Relaxed structures: amorphous SiO2/HfO2 with an oxide layer of 50% Mg and 50% Pm

Each slab has the added oxide between SiO2 below and HfO2 above. Learned potentials melted, quenched and relaxed it. DFT then relaxed only its middle, for up to 12 steps.

A slab (Hf24Mg4O106Pm4Si24), relaxed in r2SCAN:
162
Lattice="10.5 0 0 0 10.5 0 0 0 28" pbc="T T F"
O 4.413 2.258 5.133
O 3.94 5.146 5.184
O 2.058 3.404 5.322
O 4.41 7.723 5.438
O 5.436 10.142 5.525
O 2.868 0.084 5.594
O 1.858 6.798 5.593
O 9.622 7.086 5.641
Si 3.628 3.621 5.667
O 0.536 1.276 5.831
O 7.02 7.79 5.799
Si 4.308 0.776 5.882
Si 3.434 6.524 5.919
O 0.703 9.109 6.012
Si 5.616 8.594 6.088
O 10.113 3.799 6.163
Si 0.883 2.815 6.251
O 7.891 5.193 6.272
Si 0.564 7.515 6.269
Si 1.424 10.497 6.331
Si 8.194 6.815 6.393
Si 8.693 3.921 6.936
O 8.135 2.381 6.984
O 3.928 3.719 7.256
O 4.317 1.161 7.474
O 3.536 6.479 7.529
O 5.439 8.671 7.705
O 1.507 2.741 7.768
O 0.491 7.145 7.866
O 1.609 0.13 7.952
O 6.822 0.281 8.002
O 8.406 7.182 7.973
Si 4.563 2.6 8.211
Si 7.302 1.797 8.268
O 6.127 2.892 8.308
O 8.848 4.271 8.497
Si 1.221 1.483 8.755
Si 9.74 7.282 8.912
Si 6.03 9.64 8.856
Si 3.419 6.764 9.112
O 2.866 8.268 9.295
O 8.005 1.747 9.728
O 3.877 2.518 9.655
O 10.076 8.701 9.668
O 4.702 10.146 9.713
O 6.838 8.602 9.849
Si 8.563 5.022 9.908
O 2.516 5.669 9.876
O 7.19 5.858 9.946
O 4.852 6.76 9.886
O 0.34 1.722 9.965
O 9.733 6.135 10.044
Si 6.322 7.132 10.447
Si 3.391 9.351 10.414
O 1.891 10.163 10.587
Si 0.422 9.358 10.905
O 6.14 2.788 11.143
Si 4.552 2.856 11.12
O 8.553 3.931 11.087
Si 7.733 2.518 11.154
Si 2.518 4.948 11.361
O 1.459 3.78 11.453
O 4.067 4.32 11.524
O 10.02 10.397 11.741
O 3.793 8.771 11.806
O 3.943 1.67 12.05
O 0.805 8.196 11.99
O 6.279 7.186 12.058
Pm 0.989 1.789 12.239
O 8.203 1.808 12.507
Mg 4.243 7.095 12.529
O 2.514 6.013 12.556
Mg 8.594 10.471 13.101
Mg 7.398 8.002 13.435
Si 0.538 8.656 13.527
Si 3.992 1.588 13.684
O 9.419 8.579 13.819
O 6.868 9.805 13.765
O 1.207 10.095 13.936
O 2.652 2.413 14.035
O 6.653 4.401 14.023
O 10.445 2.557 14.133
O 3.929 0.033 14.163
O 5.397 1.974 14.391
O 4.28 6.605 14.445
Mg 2.392 5.98 14.507
Pm 8.209 2.988 14.66
O 1.299 7.718 14.676
Hf 5.91 5.748 15.106
O 7.384 7.04 15.082
Hf 5.873 0.185 15.224
Hf 2.585 9.598 15.45
Hf 1.303 2.59 15.568
O 7.77 0.97 15.716
O 1.768 4.544 15.852
Pm 9.516 7.17 15.913
O 2.334 0.909 16.169
O 9.016 4.64 16.156
O 4.565 9.261 16.242
O 10.346 1.702 16.832
O 5.277 5.043 16.878
O 8.84 9.248 17.074
O 5.437 0.933 17.236
O 1.55 9.375 17.238
O 1.214 6.613 17.37
Hf 8.668 0.83 17.572
O 2.091 2.771 17.814
O 8.537 6.598 17.825
O 7.693 2.69 17.936
Hf 1.685 4.725 17.927
Hf 8.569 4.602 18.06
Hf 1.517 0.853 18.161
O 6.286 7.919 18.237
Hf 5.038 9.628 18.197
Pm 5.443 2.883 18.35
Hf 5.087 6.37 18.441
O 3.715 7.891 18.543
Hf 1.603 7.986 18.682
Hf 8.367 8.35 18.763
O 3.307 0.047 18.941
O 10.25 0.297 18.941
O 10.4 4.655 18.881
O 3.412 5.111 18.909
O 7.065 10.227 18.916
O 6.681 5.018 18.99
O 10.281 8.156 19.276
O 1.593 1.347 20.561
O 5.094 1.345 20.559
O 8.594 1.345 20.559
O 1.593 6.598 20.569
O 5.092 6.596 20.563
O 8.598 6.594 20.566
O 1.595 4.072 20.761
O 5.094 4.071 20.759
O 8.597 4.069 20.759
O 1.596 9.32 20.758
O 5.096 9.319 20.756
O 8.599 9.318 20.758
Hf 6.846 5.183 21.05
Hf 3.346 10.434 21.044
Hf 6.848 10.432 21.043
Hf 10.347 10.434 21.045
Hf 3.345 5.186 21.052
Hf 10.346 5.186 21.053
Hf 1.594 2.598 22.147
Hf 5.095 2.596 22.145
Hf 8.596 2.596 22.145
Hf 5.096 7.849 22.147
Hf 8.598 7.848 22.149
Hf 1.595 7.85 22.151
O 3.347 1.303 22.515
O 6.845 1.304 22.513
O 10.343 1.302 22.518
O 3.351 6.554 22.523
O 6.843 6.555 22.518
O 10.344 6.553 22.527
O 3.344 3.744 22.575
O 6.845 3.744 22.573
O 10.345 3.743 22.575
O 3.345 8.996 22.571
O 6.847 8.996 22.57
O 10.348 8.995 22.574

A slab (Hf24Mg4O106Pm4Si24), relaxed in r2SCAN:
162
Lattice="10.5 0 0 0 10.5 0 0 0 29" pbc="T T F"
O 0.461 9.756 5.292
O 0.655 1.933 5.398
O 9.621 7.134 5.487
O 3.019 0.403 5.725
O 9.746 4.379 5.791
Si 1.363 0.512 5.902
Si 9.87 8.713 5.986
O 8.379 9.39 5.976
Si 10.28 2.947 6.382
Si 9.252 5.818 6.435
O 5.738 10.232 6.405
O 7.651 5.815 6.841
O 3.642 8.702 6.843
Si 4.124 10.233 6.782
O 8.962 2.128 6.92
O 4.944 6.432 6.919
Si 7.14 9.61 7.033
O 2.16 6.698 7.382
O 0.056 8.493 7.439
O 1.25 0.537 7.518
Si 6.43 6.566 7.633
Si 3.674 7.267 7.554
O 0.745 3.134 7.698
O 6.796 8.162 7.696
O 10.139 5.967 7.792
Si 0.728 7.141 8.034
O 7.773 0.113 8.146
O 4.055 0.388 8.276
Si 8.644 1.46 8.372
Si 0.999 1.764 8.555
O 3.961 7.389 9.149
O 10.047 1.283 9.156
O 6.143 5.999 9.155
O 7.836 2.39 9.436
O 4.667 2.393 9.606
O 1.032 7.41 9.61
Si 4.635 0.792 9.732
O 1.977 1.86 9.784
Si 4.829 6.329 10.045
O 5.87 10.465 10.324
O 4.019 4.964 10.361
O 1.175 9.88 10.613
Si 4.716 3.518 10.784
O 6.273 3.942 10.769
O 3.539 0.252 10.907
Si 7.585 3.026 10.917
Si 1.972 0.756 10.998
Si 1.069 8.287 10.961
O 8.741 4.084 11.445
O 5.246 7.226 11.352
Mg 7.478 0.027 11.573
Mg 4.716 9.313 11.689
O 10.26 7.891 11.834
O 7.795 6.577 11.885
O 2.318 7.98 12.012
O 7.369 1.911 12.072
O 4.15 2.845 12.102
O 9.289 10.264 12.244
O 1.504 1.539 12.3
Si 6.536 7.439 12.415
O 6.587 9.021 12.453
Si 8.233 5.16 12.564
Si 9.823 8.947 13.008
O 6.835 4.501 13.165
Mg 10.491 0.955 13.373
O 4.068 5.144 13.52
O 0.866 9.54 13.539
Pm 2.615 3.387 13.626
Si 2.241 8.546 13.588
O 3.787 9.288 13.551
O 9.269 5.356 13.771
O 6.082 6.843 13.85
Si 5.568 5.296 13.959
O 8.976 8.441 14.248
Pm 6.819 2.326 14.42
O 8.727 0.927 14.605
O 5.821 0.186 14.795
O 2.052 7.771 14.936
O 1.054 1.977 14.996
Si 4.542 9.709 15.015
O 3.819 2.646 15.329
O 5.874 4.517 15.331
O 8.696 3.41 15.394
Si 9.34 4.939 15.381
O 0.38 4.879 15.819
Pm 7.678 9.392 15.819
O 3.25 10.3 15.783
O 5.147 8.477 15.869
Hf 9.797 1.784 16.095
O 8.396 5.841 16.34
Mg 1.412 8.946 16.449
Hf 2.493 1.427 16.559
Hf 4.692 4.048 16.848
O 3.593 5.791 16.82
O 0.75 0.377 16.969
O 8.697 0.445 17.189
O 6.058 2.665 17.356
Hf 4.739 7.32 17.516
O 0.043 7.909 17.469
O 2.998 3.134 17.624
Pm 1.394 5.9 17.585
O 6.861 7.936 17.74
O 2.83 8.219 17.743
O 10.09 2.602 17.924
O 5.74 5.516 18.035
Hf 7.768 5.864 18.242
O 2.933 0.631 18.586
O 9.829 5.691 18.822
Hf 9.944 0.584 18.892
O 6.325 0.247 18.961
O 7.864 4.057 19.085
Hf 6.595 2.234 19.186
O 1.462 4.265 19.352
Hf 10.077 7.904 19.385
O 8.746 9.527 19.406
Hf 2.736 2.594 19.514
Hf 9.973 3.745 19.54
O 4.754 8.105 19.48
Hf 6.781 8.959 19.507
Hf 2.715 9.143 19.48
O 0.802 9.68 19.488
O 8.085 7.145 19.934
O 0.932 1.83 20.017
O 8.53 1.78 19.956
O 4.728 2.299 19.988
O 1.44 7.289 19.955
O 2.986 3.216 21.607
O 6.488 3.217 21.608
O 9.989 3.215 21.61
O 2.99 8.466 21.605
O 6.492 8.468 21.604
O 9.992 8.467 21.603
O 2.988 0.689 21.8
O 6.491 0.691 21.802
O 9.989 0.688 21.804
O 2.99 5.94 21.803
O 6.487 5.939 21.802
O 9.986 5.939 21.804
Hf 1.238 1.803 22.091
Hf 4.74 1.804 22.089
Hf 8.24 1.804 22.093
Hf 1.238 7.053 22.088
Hf 4.739 7.055 22.089
Hf 8.236 7.053 22.09
Hf 2.988 4.467 23.192
Hf 6.486 4.467 23.192
Hf 9.987 4.467 23.194
Hf 2.988 9.717 23.19
Hf 6.49 9.718 23.19
Hf 9.989 9.715 23.191
O 1.239 0.362 23.617
O 4.738 0.363 23.614
O 8.238 0.364 23.619
O 1.239 3.171 23.564
O 4.738 3.171 23.562
O 8.24 3.172 23.565
O 1.238 5.613 23.615
O 4.738 5.613 23.616
O 8.235 5.613 23.618
O 1.238 8.421 23.559
O 4.741 8.423 23.56
O 8.239 8.422 23.561

A slab (Hf24Mg4O106Pm4Si24), relaxed in r2SCAN:
162
Lattice="10.5 0 0 0 10.5 0 0 0 29" pbc="T T F"
O 3.448 8.718 5.313
O 6.03 9.548 5.442
O 0.634 7.739 5.467
O 8.596 8.468 5.801
O 4.009 0.845 5.909
Si 2.166 7.961 6.038
Si 4.506 9.771 6.024
O 7.993 0.663 6.074
O 9.42 3.087 6.192
Si 7.485 9.611 6.215
O 9.349 5.873 6.284
O 2.666 6.396 6.265
O 3.148 3.468 6.376
Si 9.773 7.464 6.357
O 10.472 0.589 6.458
Si 9.185 1.55 6.752
Si 3.411 1.947 6.971
Si 9.834 4.478 6.998
Si 2.521 4.906 6.973
O 0.948 4.583 7.147
O 1.863 9.152 7.153
Si 1.078 0.036 7.514
O 2.069 1.305 7.63
O 4.611 9.432 7.622
O 7.209 9.273 7.778
O 10.144 7.732 7.934
O 4.399 2.02 8.269
O 3.348 5.159 8.33
O 8.902 1.745 8.352
O 9.188 4.302 8.486
Si 5.838 8.989 8.576
O 0.243 10.16 8.854
O 5.655 7.423 8.964
Si 10.49 8.569 9.288
Si 10.157 4.424 9.847
Si 2.74 5.088 9.814
O 1.113 5.18 9.799
Si 8.932 1.993 9.945
Si 3.97 2.166 9.872
O 5.923 9.731 10.021
O 6.01 5.1 10.1
O 1.275 8.158 10.116
O 10.419 2.839 10.227
O 7.773 3.094 10.198
O 9.163 8.406 10.244
O 2.994 3.534 10.278
Si 5.263 6.517 10.268
O 3.005 1.086 10.56
O 5.329 2.522 10.64
O 3.669 6.174 10.582
Si 6.438 3.7 10.847
O 8.855 0.86 11.022
O 9.408 5.042 11.125
Mg 1.755 2.505 11.526
O 5.712 7.504 11.496
Si 6.095 9.087 11.503
Pm 1.882 9.619 11.722
Si 9.007 8.474 11.854
O 7.567 9.221 12.188
O 6.602 4.035 12.383
O 5.078 9.923 12.424
O 0.897 1.163 12.619
Si 9.744 5.652 12.582
O 8.914 7.035 12.579
O 10.185 9.26 12.613
O 0.887 5.774 12.693
Pm 9.257 0.824 13.249
O 2.396 8 13.2
O 2.98 0.386 13.477
O 2.217 3.008 13.557
Si 4.561 0.2 13.74
Si 1.775 6.664 13.779
O 9.211 4.834 13.898
Si 1.835 1.497 14.08
O 5.328 1.543 14.2
Pm 6.724 3.598 14.461
O 2.916 5.92 14.679
O 0.529 6.936 14.891
O 8.38 2.22 14.975
O 8.54 9.952 15.047
O 0.556 1.018 15.075
O 4.755 9.767 15.058
Mg 2.85 3.974 15.158
Mg 6.681 9.432 15.429
Mg 10.155 8.725 15.468
O 2.819 1.604 15.631
Hf 9.939 5.507 15.685
O 1.714 9.094 15.878
O 4.947 3.475 15.979
O 8.732 7.202 16.008
O 6.125 7.71 16.088
Pm 3.619 7.812 16.117
O 1.037 4.307 16.16
O 7.112 5.147 16.273
Hf 4.73 1.331 16.383
O 6.597 0.632 16.542
Hf 8.569 0.966 16.523
Si 7.287 6.755 16.649
Hf 1.607 0.255 16.841
O 10.023 10.073 17.136
O 3.673 10.253 17.493
O 4.529 5.832 17.604
O 9.539 2.535 17.67
O 9.893 5.514 17.741
Hf 5.735 4.275 17.818
O 4.832 2.421 18.147
Hf 0.687 3.78 18.076
O 1.9 2.125 18.192
O 7.367 6.751 18.278
O 2.673 7.612 18.258
O 8.144 0.581 18.689
O 1.371 9.882 18.784
O 7.475 4.024 18.939
O 2.246 4.526 19.14
Hf 9.858 9.775 19.118
Hf 8.813 5.935 19.348
Hf 3.537 6.169 19.298
Hf 3.258 9.462 19.348
Hf 8.606 2.382 19.487
Hf 3.369 2.651 19.504
O 9.738 7.777 19.728
O 9.966 4.141 19.832
O 4.754 4.345 19.775
O 10.212 1.047 19.94
O 4.535 7.881 19.894
O 3.93 0.78 19.973
O 1.293 2.573 21.445
O 6.543 2.562 21.446
O 1.296 6.061 21.44
O 6.545 6.065 21.443
O 1.295 9.564 21.445
O 6.546 9.559 21.446
O 4.018 2.562 21.639
O 9.266 2.567 21.637
O 4.02 6.062 21.636
O 9.269 6.065 21.633
O 4.019 9.561 21.637
O 9.271 9.567 21.639
Hf 5.134 0.811 21.93
Hf 10.384 0.818 21.929
Hf 5.135 4.313 21.929
Hf 10.386 4.316 21.927
Hf 5.138 7.811 21.929
Hf 10.386 7.813 21.924
Hf 2.55 2.564 23.028
Hf 7.8 2.564 23.029
Hf 2.55 6.061 23.025
Hf 7.803 6.062 23.027
Hf 2.551 9.561 23.027
Hf 7.801 9.562 23.028
O 1.257 0.819 23.398
O 6.506 0.813 23.399
O 1.258 4.319 23.402
O 6.509 4.316 23.399
O 1.259 7.813 23.396
O 6.51 7.814 23.403
O 8.951 7.812 23.449
O 3.697 0.81 23.452
O 8.947 0.815 23.454
O 3.7 4.312 23.453
O 8.95 4.314 23.452
O 3.7 7.811 23.453

A slab (Hf24Mg4O106Pm4Si24), relaxed in r2SCAN:
162
Lattice="10.5 0 0 0 10.5 0 0 0 29" pbc="T T F"
O 0.962 0.732 5.437
O 6.463 9.793 5.384
O 8.982 10.395 5.444
O 8.366 7.775 5.622
O 3.79 0.089 5.665
O 9.45 2.54 5.685
O 7.145 3.904 5.764
Si 9.97 1.032 6.045
O 9.337 5.275 5.995
Si 7.912 9.303 5.963
O 4.889 5.607 6.068
O 4.597 8.189 6.112
Si 5.062 9.721 6.222
Si 2.286 0.317 6.301
O 4.737 3.018 6.308
Si 8.681 3.822 6.332
Si 5.747 4.28 6.499
Si 9.066 6.73 6.676
Si 4.341 6.861 6.973
O 0.046 7.358 7.006
O 1.889 9.407 7.013
O 2.49 1.681 7.175
O 2.732 6.909 7.318
Si 3.699 2.698 7.497
Si 1.471 7.931 7.57
O 7.829 9.237 7.596
O 9.979 0.842 7.661
O 5.452 10.163 7.761
O 8.011 6.479 7.936
O 8.748 3.639 7.952
O 3.157 4.156 8.038
O 6.177 4.528 8.05
O 5.326 6.929 8.282
O 4.516 2.015 8.716
O 0.675 4.201 8.676
Si 6.609 5.971 8.657
Si 6.807 9.943 8.651
O 7.746 0.669 9.202
Si 9.353 0.998 9.16
Si 9.688 3.875 9.246
O 1.255 8.106 9.176
Si 2.138 4.097 9.35
O 9.597 2.401 9.911
O 6.349 9.017 9.893
O 2.362 2.652 10.029
O 10.249 0.02 10.144
Si 3.697 1.696 10.134
O 9.381 5.066 10.213
O 6.87 5.776 10.169
O 3.301 0.183 10.284
Mg 1.769 9.635 10.284
O 2.264 5.187 10.587
Pm 10.189 7.05 10.582
O 8.445 8.204 11.194
Si 6.907 8.549 11.351
O 4.445 2.315 11.481
Si 6.682 5.755 11.72
Si 10.387 0.204 11.823
O 5.768 4.499 12.149
O 6.12 7.253 12.054
O 0.616 9.246 12.058
Si 2.183 5.471 12.233
O 0.833 1.35 12.281
O 6.901 1.987 12.259
O 1.036 6.625 12.395
O 6.583 9.757 12.389
O 8.941 0.305 12.52
Si 5.565 2.887 12.487
O 8.085 5.504 12.46
Si 7.401 0.579 12.875
O 1.394 4.194 13.028
O 3.522 5.684 13.025
Mg 1.964 2.186 13.487
Si 8.314 5.797 14.024
O 5.244 3.024 14.073
Pm 0.42 8.158 14.118
Mg 4.951 5.04 14.197
O 8.759 7.332 14.163
O 3.287 1.028 14.26
O 7.194 0.522 14.463
Si 0.642 4.484 14.48
O 9.52 4.771 14.494
O 7.02 5.426 14.927
O 0.906 3.013 15.113
O 1.226 5.781 15.262
O 2.409 8.425 15.252
Pm 7.442 8.893 15.348
Hf 3.187 10.302 15.644
O 9.631 9.275 15.838
O 5.072 9.419 15.773
Pm 6.194 1.856 15.971
O 8.41 2.478 15.975
O 4.279 5.607 15.97
O 1.28 0.444 16.392
Mg 8.213 4.448 16.424
Hf 2.668 6.815 16.456
Hf 10.232 2.12 16.594
O 8.81 6.355 17.186
O 6.969 0.059 17.277
O 6.336 4.034 17.332
O 0.917 7.556 17.339
O 6.671 7.676 17.291
O 4.107 0.618 17.356
O 10.049 3.889 17.438
Hf 5.495 6.033 17.516
Hf 0.245 9.522 17.557
O 4.098 7.561 17.7
O 2.115 5.273 17.935
Hf 0.062 5.766 17.876
Hf 5.356 9.28 17.873
O 9.705 0.829 18.057
O 1.897 2.355 18.843
O 1.717 9.768 18.852
Hf 8.016 0.268 19.007
Hf 8.097 7.387 18.978
Hf 2.991 0.628 19.063
O 7.442 2.174 19.232
Hf 2.951 3.949 19.155
O 4.591 5.208 19.197
O 6.974 5.766 19.23
O 9.445 9.085 19.203
Hf 6.421 3.801 19.358
O 6.902 9.079 19.352
O 4.554 2.593 19.526
O 9.772 6.087 19.603
O 4.384 9.685 19.569
O 3.1 0.587 21.187
O 8.353 0.593 21.173
O 3.101 4.076 21.194
O 8.354 4.088 21.173
O 3.103 7.574 21.186
O 8.356 7.586 21.17
O 0.378 0.589 21.382
O 5.624 0.589 21.37
O 0.379 4.087 21.385
O 5.626 4.087 21.376
O 0.382 7.589 21.377
O 5.627 7.585 21.366
Hf 4.506 2.337 21.672
Hf 9.763 2.339 21.665
Hf 4.509 5.835 21.671
Hf 9.764 5.839 21.661
Hf 4.511 9.335 21.664
Hf 9.765 9.338 21.662
Hf 1.846 0.584 22.773
Hf 7.094 0.589 22.755
Hf 1.844 4.083 22.778
Hf 7.098 4.089 22.758
Hf 1.846 7.584 22.771
Hf 7.097 7.588 22.753
O 8.385 2.342 23.13
O 3.136 5.833 23.146
O 8.386 5.842 23.125
O 3.137 9.33 23.134
O 8.385 9.339 23.122
O 0.694 2.336 23.202
O 3.137 2.329 23.151
O 5.946 2.338 23.192
O 0.693 5.839 23.198
O 5.946 5.842 23.192
O 0.695 9.336 23.199
O 5.946 9.338 23.185

A slab (Hf24Mg4O106Pm4Si24), relaxed in r2SCAN:
162
Lattice="10.5 0 0 0 10.5 0 0 0 29" pbc="T T F"
O 3.967 4.629 5.238
O 3.258 1.998 5.473
O 1.226 3.705 5.529
O 4.621 7.228 5.571
Si 2.859 3.557 5.833
O 6.643 5.344 5.901
Si 5.016 5.669 5.985
O 6.356 9.007 6.235
O 9.648 1.973 6.301
O 9.304 4.615 6.281
O 8.404 7.239 6.339
O 3.869 9.921 6.29
Si 10.417 3.417 6.511
Si 4.815 8.59 6.505
O 8.76 9.915 6.462
Si 3.644 0.997 6.72
Si 8.084 5.656 6.666
Si 7.81 8.662 6.867
Si 8.967 0.831 7.25
O 5.014 1.647 7.308
O 2.965 3.715 7.444
O 4.716 5.544 7.563
O 7.546 1.38 7.808
O 2.458 1.23 7.862
O 0.539 3.223 8.03
O 4.599 8.04 8.034
O 2.336 6.853 8.218
O 8.011 5.58 8.294
Si 2.073 2.758 8.396
O 9.85 0.458 8.544
Si 6.07 1.26 8.455
Si 3.93 6.607 8.46
O 7.625 8.585 8.5
O 5.637 10.237 8.824
O 10.43 6.488 9.018
O 0.984 8.976 9.11
Si 1.228 7.386 9.326
Si 6.271 8.872 9.374
Si 9.091 5.705 9.528
O 5.605 2.32 9.597
Si 0.048 10.144 9.718
O 2.765 2.731 9.853
O 9.414 4.18 10.001
O 4.192 6.166 9.958
O 0.969 0.63 10.639
Si 4.258 2.499 10.571
O 9.39 9.521 10.652
O 8.543 6.492 10.841
O 5.889 8.427 10.78
O 1.669 7.294 10.882
O 8.11 2.04 11.117
Si 9.069 3.266 11.297
O 6.361 5.315 11.258
Si 4.734 5.452 11.329
O 4.347 3.875 11.384
O 4.455 1.204 11.513
O 10.465 2.729 12.04
Si 7.665 5.802 12.045
Si 0.685 1.249 12.145
Si 9.403 9.349 12.28
O 8.556 4.408 12.428
Si 1.133 7.189 12.442
Pm 6.703 0.976 12.579
O 4.255 6.243 12.598
O 10.166 7.952 12.587
Pm 3.395 9.896 12.576
O 10.228 0.146 12.858
O 1.003 5.677 12.891
O 7.93 9.457 12.864
O 2.043 1.291 12.964
O 7.338 6.521 13.444
O 2.065 8.124 13.383
O 5.297 10.027 13.611
Pm 10.309 4.37 14.12
Mg 5.354 6.253 14.094
O 7.041 2.201 14.395
Mg 7.627 8.331 14.47
Mg 2.365 1.608 14.925
O 3.035 10.14 14.959
O 0.443 2.423 15.164
O 3.703 2.965 15.187
O 5.557 7.811 15.221
O 9.516 8.946 15.325
Pm 1.209 8.655 15.525
Hf 4.959 9.747 15.552
O 10.011 5.875 15.677
O 7.077 10.118 15.803
O 4.862 5.385 15.858
Hf 7.047 1.828 16.246
Si 4.316 3.86 16.333
Si 0.001 1.827 16.61
O 9.008 1.122 16.728
O 7.678 7.507 16.741
O 1.066 0.559 16.753
O 5.195 0.824 16.819
O 5.691 3.284 17.047
O 8.127 3.739 16.968
Hf 8.623 9.375 17.022
Hf 8.676 5.684 17.07
Hf 5.62 6.877 17.113
O 2.313 8.516 17.505
O 5.026 8.802 17.546
O 3.275 4.05 17.565
O 0.234 3.009 17.698
O 10.258 8.708 18.065
O 6.793 5.661 18.189
O 4.222 6.435 18.609
Hf 1.282 10.122 18.574
Hf 5.37 0.026 18.678
O 6.795 1.688 18.74
Hf 6.803 3.768 18.787
O 9.61 5.736 18.774
O 7.623 9.923 18.889
O 3.342 10.464 18.902
O 10.177 0.665 19.239
Hf 3.506 8.218 19.182
Hf 0.159 4.052 19.337
Hf 3.316 4.67 19.39
O 1.567 5.692 19.392
Mg 0.324 7.209 19.413
Hf 8.382 1.011 19.843
O 8.683 3.219 19.865
O 5.165 3.795 19.911
O 1.878 3.297 20.006
O 1.667 8.614 20.004
O 5.197 8.952 20.015
O 0.004 1.975 21.611
O 3.509 1.975 21.616
O 7.005 1.977 21.614
O 0.007 7.224 21.612
O 3.508 7.225 21.614
O 7.001 7.226 21.616
O 0.008 4.5 21.807
O 3.509 4.502 21.807
O 7.003 4.503 21.809
O 0.006 9.752 21.807
O 3.509 9.752 21.808
O 7.004 9.754 21.806
Hf 1.758 3.386 22.095
Hf 5.256 3.385 22.099
Hf 8.755 3.386 22.096
Hf 1.757 8.637 22.093
Hf 5.257 8.635 22.097
Hf 8.755 8.637 22.096
Hf 0.007 0.725 23.196
Hf 3.509 0.721 23.199
Hf 7.007 0.722 23.198
Hf 0.008 5.972 23.195
Hf 3.508 5.972 23.198
Hf 7.005 5.971 23.2
O 1.753 2.018 23.569
O 5.26 2.016 23.574
O 8.759 2.016 23.571
O 1.76 4.824 23.622
O 5.255 4.822 23.63
O 8.756 4.822 23.622
O 1.754 7.266 23.565
O 5.256 7.265 23.572
O 8.758 7.263 23.566
O 1.759 10.076 23.62
O 5.257 10.073 23.625
O 8.756 10.074 23.622

A slab (Hf24Mg4O106Pm4Si24), relaxed in r2SCAN:
162
Lattice="10.5 0 0 0 10.5 0 0 0 29" pbc="T T F"
O 2.502 4.258 5.196
O 5.231 5.897 5.418
O 10.445 3.09 5.614
Si 3.899 4.96 5.845
O 7.493 2.953 6.04
O 7.966 6.501 6.075
Si 1.437 3.488 6.209
O 4.702 3.563 6.173
Si 9.06 3.06 6.555
Si 6.396 6.218 6.562
O 0.376 6.528 6.587
O 3.147 6.063 6.818
O 2.119 2.193 6.873
Si 6.14 3.351 6.922
Si 9.309 6.097 6.957
O 9.16 4.525 7.199
O 5.918 7.503 7.418
O 6.425 4.864 7.499
Si 1.668 5.991 7.508
O 9.197 1.808 7.588
O 1.319 4.409 7.569
O 5.834 2.175 7.992
O 3.481 0.656 8.238
O 5.696 10.062 8.156
Si 2.323 1.757 8.425
O 9.209 6.753 8.406
Si 6.169 8.598 8.577
Si 5.029 0.92 8.656
O 7.749 8.847 8.768
O 0.892 1.212 8.947
O 1.892 6.64 8.988
Si 9.854 1.72 9.07
O 2.918 2.889 9.42
Si 8.3 7.313 9.543
O 9.399 3.279 9.672
O 7.658 5.797 9.942
O 5.473 8.062 9.948
O 5.302 1.155 10.204
O 9.427 0.756 10.34
Si 8.282 4.299 10.459
O 3.253 5.216 10.6
Si 2.282 6.497 10.555
O 6.979 3.32 10.652
O 9.067 7.852 10.836
Si 3.091 3.627 10.872
O 3.075 7.903 11.025
Si 5.824 2.34 11.18
Si 4.688 8.121 11.358
O 4.503 3.183 11.53
O 1.129 6.393 11.668
O 7.307 9.595 11.712
O 1.275 0.287 11.788
Si 10.188 0.579 11.794
O 8.973 4.728 11.845
O 1.89 3.248 11.865
Si 8.504 8.611 12.148
O 4.84 9.547 12.14
Mg 0.433 4.562 12.256
O 5.114 6.898 12.314
O 6.245 1.435 12.45
O 9.742 9.626 12.533
Si 6.204 10.327 12.654
O 9.773 1.797 12.77
Pm 1.483 8.642 12.882
Mg 2.343 1.453 13.027
O 8.143 7.601 13.31
Si 4.623 6.467 13.843
O 4.078 4.931 13.852
O 10.204 4.091 14.02
Pm 8.18 5.314 13.998
O 2.739 10.125 13.999
O 3.83 2.328 14.163
O 3.416 7.476 14.249
O 6.596 10.205 14.204
Si 10.16 2.486 14.262
O 6.409 3.563 14.279
Si 4.797 3.638 14.519
O 1.115 1.82 14.591
O 5.987 6.431 14.712
O 8.949 2.188 15.284
O 0.888 8.372 15.262
Pm 7.014 8.306 15.456
Hf 2.997 9.085 15.624
Pm 6.92 1.615 15.672
O 9.1 6.816 15.668
Hf 2.693 2.206 15.959
O 4.934 9.148 16.074
O 4.639 3.445 16.165
Si 10.024 8.073 16.15
O 1.632 3.773 16.259
O 8.947 9.318 16.269
O 2.565 0.239 16.777
O 6.644 0.152 17.657
O 0.033 8.08 17.745
O 6.913 2.764 17.784
O 6.76 5.262 17.903
O 10.159 5.368 17.946
O 6.718 8.041 17.858
O 3.205 8.273 17.87
O 3.149 2.674 17.988
O 10.148 2.848 18.025
O 3.241 5.308 17.955
Hf 5.093 9.275 18.111
Hf 1.389 4.218 18.176
Hf 4.953 4.208 18.197
Mg 8.309 9.368 18.217
Mg 1.549 9.293 18.329
Hf 8.511 4.21 18.369
O 1.368 0.446 19.292
O 4.767 0.392 19.332
O 8.588 0.456 19.315
Hf 6.734 1.477 19.311
Hf 6.761 6.738 19.45
Hf 3.192 6.797 19.416
Hf 10.25 6.845 19.446
Hf 3.082 1.494 19.533
Hf 10.201 1.586 19.519
O 1.468 5.698 19.668
O 4.988 5.675 19.664
O 5.046 2.916 19.812
O 8.482 5.62 19.787
O 8.518 8.148 19.841
O 8.395 2.919 19.942
O 1.48 2.953 19.936
O 1.47 8.17 19.949
O 5.013 8.178 19.87
O 3.223 1.776 21.559
O 6.725 1.779 21.558
O 10.226 1.776 21.559
O 3.224 7.027 21.562
O 6.728 7.028 21.561
O 10.227 7.027 21.561
O 3.23 4.303 21.755
O 6.731 4.305 21.753
O 10.231 4.304 21.756
O 3.229 9.552 21.755
O 6.729 9.554 21.753
O 10.229 9.553 21.755
Hf 1.479 3.188 22.045
Hf 4.98 3.19 22.043
Hf 8.48 3.19 22.043
Hf 1.479 8.439 22.047
Hf 4.979 8.44 22.044
Hf 8.479 8.44 22.045
Hf 3.23 0.526 23.144
Hf 6.73 0.526 23.142
Hf 10.23 0.525 23.143
Hf 3.231 5.773 23.146
Hf 6.731 5.775 23.145
Hf 10.232 5.775 23.146
O 1.476 1.818 23.518
O 4.977 1.82 23.514
O 8.477 1.82 23.515
O 1.476 7.068 23.521
O 4.977 7.069 23.517
O 8.479 7.069 23.519
O 1.482 4.627 23.57
O 4.982 4.628 23.569
O 8.481 4.628 23.569
O 1.48 9.877 23.569
O 4.981 9.878 23.568
O 8.479 9.878 23.569
